Relaxed structures: P-6m2 MoC(10-11) on Fddd TiSi2(111)

4 cells of MoC(10-11) on 2 of TiSi2(111), with [1-210] along [01-1]; the film is strained by +2.6% and −0.3% in the plane and −0.7% along its normal. The learned potential PET-MAD placed the film on the substrate, for up to three pairs of terminations. DFT then relaxed up to 6 Å on each side of the interface, with the rest of the substrate held and the rest of the film rigid, and the same atoms of each slab alone.

The interface (28 C, 28 Mo, 32 Si and 16 Ti atoms), relaxed in r2SCAN+rVV10:
104
Lattice="-3.557 4.729 0 -5.956 -4.729 0 0 0 40.32" pbc="T T F"
Si -7.118 -0.76 6.79
Si -2.362 -0.76 6.79
Si -5.821 -2.696 7.368
Si -4.622 2.034 7.368
Ti -4.694 -0.42 7.713
Ti -3.495 4.309 7.713
Ti -7.077 1.538 8.513
Ti -2.32 1.538 8.513
Si -7.031 -0.974 9.124
Si -2.275 -0.974 9.124
Si -5.867 -3.79 9.854
Si -4.668 0.939 9.854
Si -4.738 -1.561 10.127
Si -3.538 3.168 10.127
Si -7.139 0.414 11.101
Si -2.383 0.414 11.101
Ti -7.081 -2.147 11.41
Ti -5.882 2.582 11.41
Ti -4.715 -0.218 12.317
Ti -3.515 4.511 12.317
Si -4.694 -2.74 12.641
Si -3.495 1.989 12.641
Si -7.072 -0.826 13.57
Si -2.316 -0.826 13.57
Si -5.935 1.402 13.851
Si -1.179 1.402 13.851
Si -4.756 -1.414 14.78
Si -3.557 3.315 14.78
Ti -8.293 0.793 15.104
Ti -3.536 0.793 15.104
Ti -7.131 -2.012 16.017
Ti -5.938 2.716 16.022
Si -1.144 0.172 16.32
Si -5.901 0.186 16.354
Si -4.726 -2.58 17.292
Si -3.538 2.167 17.304
Si -8.31 -0.423 17.605
Si -3.593 -0.41 17.58
Si -1.244 1.522 18.294
Si -5.994 1.533 18.391
Ti -5.919 -1.015 19.012
Ti -1.256 -0.939 18.95
Ti -4.79 -3.768 19.649
Ti -3.562 0.983 19.66
Si -3.564 -1.594 20.522
Si -2.949 3.445 20.623
Si -1.233 1.619 20.666
Si -5.854 0.879 20.76
Mo -5.145 -3.102 22.216
Mo -6.97 -0.81 22.217
Mo -3.016 0.331 22.224
Mo -4.843 2.681 22.19
C -3.463 -1.76 22.52
C -3.137 4.018 22.513
C -5.263 0.553 22.575
C -1.319 1.698 22.591
Mo -0.858 0.194 24.046
Mo -4.757 -0.943 24.055
Mo -6.537 1.408 24.059
Mo -2.66 2.567 24.058
C -5.125 -3.165 24.388
C -6.908 -0.78 24.384
C -3.05 0.407 24.39
C -4.82 2.757 24.367
Mo -6.406 -2.285 25.931
Mo -2.542 -1.096 25.931
Mo -8.185 0.081 25.935
Mo -4.319 1.268 25.937
C -4.699 -0.914 26.234
C -0.831 0.262 26.228
C -6.479 1.451 26.235
C -2.609 2.628 26.238
Mo -4.202 -2.415 27.79
Mo -5.98 -0.05 27.79
Mo -2.113 1.132 27.79
Mo -3.891 3.496 27.79
C -6.36 -2.236 28.109
C -2.493 -1.054 28.109
C -8.139 0.128 28.109
C -4.271 1.31 28.109
Mo -5.843 -3.722 29.645
Mo -7.621 -1.358 29.645
Mo -3.754 -0.176 29.645
Mo -5.532 2.189 29.645
C -4.122 -2.355 29.961
C -5.901 0.009 29.961
C -2.033 1.191 29.961
C -3.812 3.556 29.961
Mo -5.402 -1.488 31.525
Mo -1.535 -0.306 31.525
Mo -7.181 0.876 31.525
Mo -3.314 2.059 31.525
C -5.786 -3.686 31.809
C -7.564 -1.321 31.809
C -3.697 -0.139 31.809
C -5.476 2.225 31.809
Mo -7.088 -2.843 33.362
Mo -3.22 -1.661 33.362
Mo -8.866 -0.479 33.362
Mo -4.999 0.703 33.362
C -5.307 -1.412 33.601
C -1.44 -0.23 33.601
C -7.086 0.952 33.601
C -3.219 2.134 33.601

The strained slab of P-6m2 MoC(10-11) alone (28 C and 28 Mo atoms), relaxed in r2SCAN+rVV10:
56
Lattice="-3.557 4.729 0 -5.956 -4.729 0 0 0 25.6" pbc="T T F"
Mo -5.198 -3.18 7.119
Mo -6.976 -0.815 7.119
Mo -3.109 0.367 7.119
Mo -4.888 2.731 7.119
C -3.445 -1.781 7.351
C -5.224 0.584 7.351
C -1.357 1.766 7.351
C -3.135 4.13 7.351
Mo -4.753 -0.937 8.898
Mo -0.886 0.245 8.898
Mo -6.532 1.428 8.898
Mo -2.665 2.61 8.898
C -5.14 -3.127 9.185
C -6.919 -0.763 9.185
C -3.051 0.42 9.185
C -4.83 2.784 9.185
Mo -6.42 -2.264 10.763
Mo -2.553 -1.082 10.763
Mo -8.199 0.1 10.763
Mo -4.332 1.283 10.763
C -4.708 -0.899 11.068
C -0.841 0.283 11.068
C -6.486 1.465 11.068
C -2.619 2.647 11.068
Mo -4.216 -2.401 12.623
Mo -5.995 -0.036 12.623
Mo -2.128 1.146 12.623
Mo -3.906 3.51 12.623
C -6.375 -2.222 12.941
C -2.507 -1.04 12.941
C -8.153 0.142 12.941
C -4.286 1.324 12.941
Mo -5.857 -3.708 14.477
Mo -7.636 -1.344 14.477
Mo -3.768 -0.162 14.477
Mo -5.547 2.203 14.477
C -4.137 -2.341 14.794
C -5.915 0.023 14.794
C -2.048 1.205 14.794
C -3.826 3.57 14.794
Mo -5.417 -1.474 16.357
Mo -1.55 -0.292 16.357
Mo -7.195 0.89 16.357
Mo -3.328 2.073 16.357
C -5.8 -3.672 16.641
C -7.579 -1.307 16.641
C -3.712 -0.125 16.641
C -5.49 2.239 16.641
Mo -7.102 -2.829 18.195
Mo -3.235 -1.647 18.195
Mo -8.88 -0.465 18.195
Mo -5.013 0.717 18.195
C -5.322 -1.398 18.433
C -1.455 -0.216 18.433
C -7.1 0.966 18.433
C -3.233 2.148 18.433
